Relaxed structures: Pnma TiB(001) on F-43m AlSb(110)

3 cells of TiB(001) on 2 of AlSb(110), with [100] along [001]; the film is strained by +1.1% and −4.6% in the plane and +0.6% along its normal. The learned potential PET-MAD placed the film on the substrate, for up to three pairs of terminations. DFT then relaxed up to 6 Å on each side of the interface, with the rest of the substrate held and the rest of the film rigid, and the same atoms of each slab alone.

The interface (22 Al, 36 B, 22 Sb and 36 Ti atoms), relaxed in r2SCAN+rVV10:
116
Lattice="0 6.1652 0 -8.7189 0 0 0 0 50.4" pbc="T T F"
Sb -6.543 1.735 7.23
Sb -2.184 1.735 7.23
Al -4.366 0.486 8.04
Al -0.007 0.486 8.04
Al -6.537 3.056 9.558
Al -2.177 3.056 9.558
Sb -8.717 4.606 9.696
Sb -4.357 4.606 9.696
Sb -6.538 1.57 11.811
Sb -2.178 1.57 11.811
Al -4.36 0.02 11.856
Al -0.001 0.02 11.856
Al -6.539 3.083 14.013
Al -2.18 3.083 14.013
Sb -4.359 4.624 14.013
Sb 0 4.624 14.013
Al -4.359 0 16.193
Al 0 0 16.193
Sb -6.539 1.541 16.193
Sb -2.18 1.541 16.193
Al -6.539 3.083 18.372
Al -2.18 3.083 18.372
Sb -4.359 4.624 18.372
Sb 0 4.624 18.372
Al -4.359 0 20.552
Al 0 0 20.552
Sb -6.539 1.541 20.552
Sb -2.18 1.541 20.552
Al -6.539 3.083 22.732
Al -2.18 3.083 22.732
Sb -4.359 4.624 22.732
Sb 0 4.624 22.732
Sb -6.539 1.413 24.765
Al -4.296 6.155 24.921
Al -0.063 6.155 24.921
Sb -2.18 1.61 24.983
Al -6.54 3.157 26.696
Sb -8.704 4.607 27.108
Sb -4.374 4.606 27.108
Al -2.18 3.042 27.295
Sb -6.539 1.585 28.825
Sb -2.179 1.014 29.158
Al -8.2 5.768 29.512
Al -4.877 5.769 29.512
Ti -8.035 3.11 30.628
Ti -5.042 3.11 30.628
Ti -2.179 3.207 30.717
B -6.538 4.816 30.822
B -3.616 4.827 30.95
B -0.741 4.828 30.95
Ti -6.538 0.885 31.728
B -7.978 5.249 31.719
B -5.098 5.249 31.718
Ti -3.615 0.881 31.77
Ti -0.742 0.881 31.769
B -2.179 5.239 31.763
B -7.992 2.149 33.01
B -5.084 2.149 33.01
B -2.179 2.163 33.038
Ti -6.538 3.94 32.951
Ti -3.652 3.951 32.994
Ti -0.706 3.951 32.994
B -6.538 1.785 33.923
B -3.635 1.781 33.942
B -0.722 1.781 33.942
Ti -7.983 6.15 34.044
Ti -5.093 6.15 34.044
Ti -2.179 6.155 34.052
Ti -7.987 3.066 35.223
Ti -5.089 3.066 35.223
Ti -2.179 3.065 35.228
B -6.538 4.864 35.327
B -3.633 4.863 35.328
B -0.725 4.863 35.328
B -7.991 5.236 36.231
B -5.085 5.236 36.231
B -2.179 5.236 36.231
Ti -6.538 0.873 36.329
Ti -3.632 0.873 36.329
Ti -0.726 0.873 36.329
Ti -6.538 3.957 37.515
Ti -3.632 3.957 37.515
Ti -0.726 3.957 37.515
B -7.991 2.153 37.612
B -5.085 2.153 37.612
B -2.179 2.153 37.612
B -6.537 1.783 38.509
B -3.631 1.783 38.509
B -0.725 1.783 38.509
Ti -7.991 6.143 38.613
Ti -5.084 6.143 38.613
Ti -2.178 6.143 38.613
Ti -7.991 3.058 39.799
Ti -5.085 3.058 39.799
Ti -2.179 3.058 39.799
B -6.539 4.858 39.904
B -3.633 4.858 39.904
B -0.726 4.858 39.904
B -7.992 5.225 40.802
B -5.086 5.225 40.802
B -2.179 5.225 40.802
Ti -6.54 0.855 40.862
Ti -3.634 0.855 40.862
Ti -0.727 0.855 40.862
Ti -6.538 3.946 42.099
Ti -3.631 3.946 42.099
Ti -0.725 3.946 42.099
B -7.992 2.174 42.193
B -5.086 2.174 42.193
B -2.179 2.174 42.193
B -6.539 1.727 42.92
B -3.633 1.727 42.92
B -0.727 1.727 42.92
Ti -7.993 0.141 43.204
Ti -5.087 0.141 43.204
Ti -2.18 0.141 43.204

The strained slab of Pnma TiB(001) alone (36 B and 36 Ti atoms), relaxed in r2SCAN+rVV10:
72
Lattice="0 6.1652 0 -8.7189 0 0 0 0 25.6" pbc="T T F"
Ti -7.991 3.175 6.487
Ti -5.085 3.175 6.487
Ti -2.178 3.175 6.487
B -6.538 4.731 6.83
B -3.631 4.731 6.83
B -0.725 4.731 6.83
Ti -6.538 0.835 7.64
Ti -3.631 0.835 7.64
Ti -0.725 0.835 7.64
B -7.991 5.209 7.552
B -5.085 5.209 7.552
B -2.178 5.209 7.552
B -7.991 2.135 8.891
B -5.085 2.135 8.891
B -2.178 2.135 8.891
Ti -6.538 3.918 8.892
Ti -3.631 3.918 8.892
Ti -0.725 3.918 8.892
B -6.538 1.762 9.805
B -3.631 1.762 9.805
B -0.725 1.762 9.805
Ti -7.991 6.128 9.909
Ti -5.085 6.128 9.909
Ti -2.178 6.128 9.909
Ti -7.991 3.04 11.106
Ti -5.085 3.04 11.106
Ti -2.178 3.04 11.106
B -6.538 4.846 11.211
B -3.631 4.846 11.211
B -0.725 4.846 11.211
B -7.991 5.217 12.111
B -5.085 5.217 12.111
B -2.178 5.217 12.111
Ti -6.538 0.855 12.208
Ti -3.631 0.855 12.208
Ti -0.725 0.855 12.208
Ti -6.538 3.938 13.395
Ti -3.631 3.938 13.395
Ti -0.725 3.938 13.395
B -7.991 2.135 13.491
B -5.084 2.135 13.491
B -2.178 2.135 13.491
B -6.537 1.765 14.389
B -3.631 1.765 14.389
B -0.724 1.765 14.389
Ti -7.99 6.124 14.493
Ti -5.084 6.124 14.493
Ti -2.178 6.124 14.493
Ti -7.991 3.04 15.679
Ti -5.084 3.04 15.679
Ti -2.178 3.04 15.679
B -6.538 4.839 15.784
B -3.632 4.839 15.784
B -0.726 4.839 15.784
Ti -6.54 0.837 16.742
Ti -3.633 0.837 16.742
Ti -0.727 0.837 16.742
B -7.991 5.207 16.682
B -5.085 5.207 16.682
B -2.179 5.207 16.682
Ti -6.537 3.928 17.979
Ti -3.631 3.928 17.979
Ti -0.725 3.928 17.979
B -7.991 2.155 18.073
B -5.085 2.155 18.073
B -2.179 2.155 18.073
B -6.539 1.708 18.799
B -3.633 1.708 18.799
B -0.726 1.708 18.799
Ti -7.993 0.122 19.084
Ti -5.086 0.122 19.084
Ti -2.18 0.122 19.084

The interface (22 Al, 36 B, 22 Sb and 36 Ti atoms), relaxed in r2SCAN+rVV10:
116
Lattice="0 6.1652 0 -8.7189 0 0 0 0 50.4" pbc="T T F"
Sb -6.543 1.735 7.056
Sb -2.184 1.735 7.056
Al -4.366 0.486 7.866
Al -0.007 0.486 7.866
Al -6.537 3.056 9.384
Al -2.177 3.056 9.384
Sb -8.717 4.606 9.523
Sb -4.357 4.606 9.523
Sb -6.538 1.57 11.637
Sb -2.178 1.57 11.637
Al -4.36 0.02 11.682
Al -0.001 0.02 11.682
Al -6.539 3.083 13.839
Al -2.18 3.083 13.839
Sb -4.359 4.624 13.839
Sb 0 4.624 13.839
Al -4.359 0 16.019
Al 0 0 16.019
Sb -6.539 1.541 16.019
Sb -2.18 1.541 16.019
Al -6.539 3.083 18.199
Al -2.18 3.083 18.199
Sb -4.359 4.624 18.199
Sb 0 4.624 18.199
Al -4.359 0 20.378
Al 0 0 20.378
Sb -6.539 1.541 20.378
Sb -2.18 1.541 20.378
Al -6.539 3.083 22.558
Al -2.18 3.083 22.558
Sb -4.359 4.624 22.558
Sb 0 4.624 22.558
Al -4.332 0.001 24.74
Al -0.017 0.002 24.741
Sb -6.534 1.515 24.684
Sb -2.175 1.548 24.708
Al -6.529 3.191 26.73
Al -2.171 3.028 26.908
Sb -4.307 4.638 26.937
Sb -0.034 4.636 26.936
Sb -6.529 1.613 28.802
Sb -2.163 1.476 29.124
Al -8.569 6.068 29.211
Al -4.481 6.075 29.21
Ti -3.58 3.336 30.868
Ti -0.731 3.333 30.867
Ti -6.516 3.469 30.885
B -8.05 5.103 31.007
B -4.984 5.104 31.007
B -2.154 5.051 31.05
Ti -6.517 0.504 31.631
Ti -3.566 0.42 31.944
Ti -0.746 0.42 31.948
B -7.974 2.213 32.204
B -5.057 2.213 32.203
B -2.156 2.206 32.293
B -6.515 2.553 33.042
B -3.621 2.555 33.088
B -0.691 2.555 33.089
Ti -2.156 4.336 33.206
Ti -7.97 4.37 33.166
Ti -5.061 4.371 33.166
Ti -7.957 1.241 34.308
Ti -5.073 1.241 34.308
Ti -2.156 1.256 34.349
B -3.612 5.637 34.425
B -0.7 5.637 34.425
B -6.515 5.621 34.454
B -7.97 5.264 35.347
B -5.061 5.264 35.347
Ti -6.515 3.452 35.426
Ti -3.612 3.459 35.434
Ti -0.699 3.459 35.434
B -2.156 5.269 35.354
Ti -6.515 0.382 36.609
Ti -3.609 0.382 36.609
Ti -0.703 0.382 36.609
B -7.968 2.185 36.706
B -5.062 2.185 36.706
B -2.156 2.185 36.706
B -6.515 2.556 37.615
B -3.609 2.556 37.615
B -0.702 2.556 37.615
Ti -7.968 4.36 37.713
Ti -5.062 4.36 37.713
Ti -2.155 4.36 37.713
Ti -7.969 1.292 38.881
Ti -5.062 1.292 38.881
Ti -2.156 1.292 38.881
B -6.516 5.642 38.976
B -3.61 5.642 38.976
B -0.704 5.642 38.976
B -7.969 5.283 39.877
B -5.063 5.283 39.877
B -2.156 5.283 39.877
Ti -6.516 3.491 40.005
Ti -3.609 3.491 40.005
Ti -0.703 3.491 40.005
Ti -6.516 0.395 41.139
Ti -3.61 0.395 41.139
Ti -0.704 0.395 41.139
B -7.969 2.21 41.274
B -5.063 2.21 41.274
B -2.156 2.21 41.274
B -6.516 2.552 42.135
B -3.61 2.552 42.135
B -0.704 2.552 42.135
Ti -7.969 4.358 42.41
Ti -5.062 4.358 42.41
Ti -2.156 4.358 42.41
B -6.516 5.787 43.304
B -3.61 5.787 43.304
B -0.703 5.787 43.304
Ti -7.969 1.237 43.407
Ti -5.062 1.237 43.407
Ti -2.156 1.237 43.407

The strained slab of Pnma TiB(001) alone (36 B and 36 Ti atoms), relaxed in r2SCAN+rVV10:
72
Lattice="0 6.1652 0 -8.7189 0 0 0 0 25.6" pbc="T T F"
Ti -6.512 3.471 6.555
Ti -3.606 3.47 6.555
Ti -0.699 3.47 6.555
B -7.965 5.13 6.656
B -5.059 5.13 6.656
B -2.152 5.13 6.656
Ti -6.512 0.431 7.546
Ti -3.606 0.431 7.546
Ti -0.699 0.431 7.546
B -7.965 2.228 7.834
B -5.059 2.228 7.834
B -2.152 2.228 7.834
B -6.512 2.572 8.699
B -3.606 2.572 8.7
B -0.699 2.572 8.699
Ti -7.965 4.374 8.831
Ti -5.059 4.374 8.831
Ti -2.152 4.374 8.832
Ti -7.965 1.268 9.957
Ti -5.059 1.268 9.957
Ti -2.152 1.268 9.957
B -6.512 5.656 10.07
B -3.606 5.656 10.069
B -0.699 5.656 10.07
B -7.965 5.287 10.993
B -5.059 5.287 10.993
B -2.152 5.287 10.993
Ti -6.512 3.472 11.067
Ti -3.606 3.472 11.067
Ti -0.699 3.472 11.067
Ti -6.512 0.403 12.248
Ti -3.606 0.403 12.248
Ti -0.699 0.403 12.248
B -7.965 2.207 12.345
B -5.059 2.207 12.345
B -2.152 2.207 12.345
B -6.512 2.578 13.254
B -3.605 2.578 13.254
B -0.699 2.578 13.254
Ti -7.965 4.382 13.352
Ti -5.058 4.382 13.352
Ti -2.152 4.382 13.352
Ti -7.965 1.314 14.52
Ti -5.059 1.314 14.52
Ti -2.153 1.314 14.52
B -6.513 5.663 14.615
B -3.607 5.663 14.615
B -0.7 5.663 14.615
B -7.966 5.304 15.517
B -5.059 5.304 15.517
B -2.153 5.304 15.517
Ti -6.512 3.513 15.645
Ti -3.606 3.513 15.645
Ti -0.7 3.513 15.645
Ti -6.513 0.417 16.778
Ti -3.607 0.417 16.778
Ti -0.7 0.417 16.778
B -7.966 2.232 16.913
B -5.059 2.232 16.913
B -2.153 2.232 16.913
B -6.513 2.573 17.774
B -3.607 2.573 17.774
B -0.7 2.573 17.774
Ti -7.965 4.38 18.049
Ti -5.059 4.38 18.049
Ti -2.153 4.38 18.049
B -6.513 5.808 18.943
B -3.606 5.808 18.943
B -0.7 5.808 18.943
Ti -7.965 1.259 19.046
Ti -5.059 1.259 19.046
Ti -2.153 1.259 19.046

The interface (22 Al, 36 B, 22 Sb and 36 Ti atoms), relaxed in r2SCAN+rVV10:
116
Lattice="0 6.1652 0 -8.7189 0 0 0 0 50.4" pbc="T T F"
Sb -6.543 1.735 6.961
Sb -2.184 1.735 6.961
Al -4.366 0.486 7.771
Al -0.007 0.486 7.771
Al -6.537 3.056 9.289
Al -2.177 3.056 9.289
Sb -8.717 4.606 9.428
Sb -4.357 4.606 9.428
Sb -6.538 1.57 11.542
Sb -2.178 1.57 11.542
Al -4.36 0.02 11.587
Al -0.001 0.02 11.587
Al -6.539 3.083 13.744
Al -2.18 3.083 13.744
Sb -4.359 4.624 13.744
Sb 0 4.624 13.744
Al -4.359 0 15.924
Al 0 0 15.924
Sb -6.539 1.541 15.924
Sb -2.18 1.541 15.924
Al -6.539 3.083 18.104
Al -2.18 3.083 18.104
Sb -4.359 4.624 18.104
Sb 0 4.624 18.104
Al -4.359 0 20.283
Al 0 0 20.283
Sb -6.539 1.541 20.283
Sb -2.18 1.541 20.283
Al -6.539 3.083 22.463
Al -2.18 3.083 22.463
Sb -4.359 4.624 22.463
Sb 0 4.624 22.463
Al -4.362 0.136 24.531
Sb -6.628 1.513 24.607
Sb -2.096 1.513 24.607
Al -0.003 6.043 24.726
Sb -4.364 4.521 26.449
Al -6.56 3.073 26.741
Al -2.169 3.073 26.741
Sb -0.005 4.694 27.084
Al -4.369 5.04 28.96
Sb -6.505 1.855 29.126
Sb -2.231 1.855 29.126
Al -0.009 0.237 29.346
B -5.872 6.015 30.159
B -2.866 6.015 30.159
Ti -0.01 3.196 30.849
Ti -5.78 3.839 31.035
Ti -2.958 3.839 31.035
B -4.369 5.762 31.007
B -7.183 5.605 31.102
B -1.555 5.605 31.102
B -0.01 5.247 31.227
Ti -5.813 0.94 32.135
Ti -2.925 0.94 32.135
Ti -0.01 0.933 32.317
B -4.369 2.711 32.418
B -7.271 2.655 32.454
B -1.468 2.655 32.454
B -0.01 3.028 33.272
B -5.822 3.07 33.263
B -2.916 3.07 33.263
Ti -7.325 4.833 33.266
Ti -1.414 4.833 33.267
Ti -4.369 4.887 33.295
Ti -4.369 1.744 34.508
Ti -7.266 1.751 34.54
Ti -1.473 1.751 34.54
B -5.828 6.119 34.58
B -2.91 6.119 34.58
B -0.01 6.126 34.603
B -7.273 5.747 35.5
B -1.466 5.747 35.5
B -4.369 5.751 35.486
Ti -5.823 3.955 35.596
Ti -2.915 3.955 35.596
Ti -0.01 3.958 35.605
Ti -5.822 0.863 36.777
Ti -2.916 0.863 36.777
Ti -0.01 0.863 36.777
B -7.275 2.667 36.873
B -4.369 2.667 36.873
B -1.463 2.667 36.873
B -5.822 3.038 37.783
B -2.916 3.038 37.783
B -0.01 3.038 37.783
Ti -7.275 4.842 37.881
Ti -4.369 4.842 37.881
Ti -1.463 4.842 37.881
Ti -7.276 1.774 39.052
Ti -4.37 1.774 39.052
Ti -1.463 1.774 39.052
B -5.823 6.129 39.135
B -2.917 6.129 39.135
B -0.011 6.129 39.135
B -7.276 5.761 40.033
B -4.37 5.761 40.033
B -1.464 5.761 40.033
Ti -5.824 3.978 40.189
Ti -2.917 3.978 40.189
Ti -0.011 3.978 40.189
Ti -5.823 0.854 41.329
Ti -2.917 0.854 41.329
Ti -0.011 0.854 41.329
B -7.277 2.692 41.425
B -4.371 2.692 41.425
B -1.465 2.692 41.425
B -5.826 3.025 42.364
B -2.92 3.025 42.364
B -0.013 3.025 42.364
Ti -7.278 4.842 42.472
Ti -4.371 4.842 42.472
Ti -1.465 4.842 42.472
Ti -7.28 1.694 43.496
Ti -4.374 1.694 43.496
Ti -1.468 1.694 43.496

The strained slab of Pnma TiB(001) alone (36 B and 36 Ti atoms), relaxed in r2SCAN+rVV10:
72
Lattice="0 6.1652 0 -8.7189 0 0 0 0 26.88" pbc="T T F"
B -5.822 5.823 6.955
B -2.916 5.823 6.955
B -0.01 5.823 6.955
B -7.276 5.604 7.436
B -4.369 5.603 7.436
B -1.463 5.604 7.436
Ti -5.822 3.741 7.595
Ti -2.916 3.741 7.595
Ti -0.01 3.741 7.595
Ti -5.822 0.962 8.716
Ti -2.916 0.962 8.716
Ti -0.01 0.962 8.716
B -7.276 2.688 8.954
B -4.369 2.688 8.954
B -1.463 2.688 8.954
B -5.822 3.067 9.801
B -2.916 3.067 9.801
B -0.01 3.067 9.801
Ti -7.276 4.877 9.779
Ti -4.369 4.877 9.779
Ti -1.463 4.877 9.779
Ti -7.276 1.747 11.044
Ti -4.369 1.747 11.044
Ti -1.463 1.747 11.044
B -5.822 6.123 11.089
B -2.916 6.123 11.089
B -0.01 6.123 11.089
B -7.276 5.751 12.005
B -4.369 5.751 12.005
B -1.463 5.751 12.005
Ti -5.822 3.962 12.116
Ti -2.916 3.962 12.116
Ti -0.01 3.962 12.116
Ti -5.822 0.867 13.285
Ti -2.916 0.867 13.285
Ti -0.01 0.867 13.285
B -7.275 2.67 13.382
B -4.369 2.67 13.382
B -1.463 2.67 13.382
B -5.822 3.041 14.291
B -2.916 3.041 14.291
B -0.01 3.041 14.291
Ti -7.275 4.845 14.389
Ti -4.369 4.845 14.389
Ti -1.463 4.845 14.389
Ti -7.276 1.777 15.56
Ti -4.37 1.777 15.56
Ti -1.463 1.777 15.56
B -5.823 6.132 15.643
B -2.917 6.132 15.643
B -0.011 6.132 15.643
B -7.276 5.765 16.541
B -4.37 5.765 16.541
B -1.464 5.765 16.541
Ti -5.824 3.981 16.697
Ti -2.917 3.981 16.697
Ti -0.011 3.981 16.697
Ti -5.823 0.857 17.837
Ti -2.917 0.857 17.837
Ti -0.011 0.857 17.837
B -7.277 2.696 17.933
B -4.371 2.696 17.933
B -1.464 2.696 17.933
B -5.826 3.028 18.872
B -2.919 3.028 18.872
B -0.013 3.028 18.872
Ti -7.277 4.845 18.98
Ti -4.371 4.845 18.98
Ti -1.465 4.845 18.98
Ti -7.28 1.697 20.005
Ti -4.374 1.697 20.005
Ti -1.467 1.697 20.005
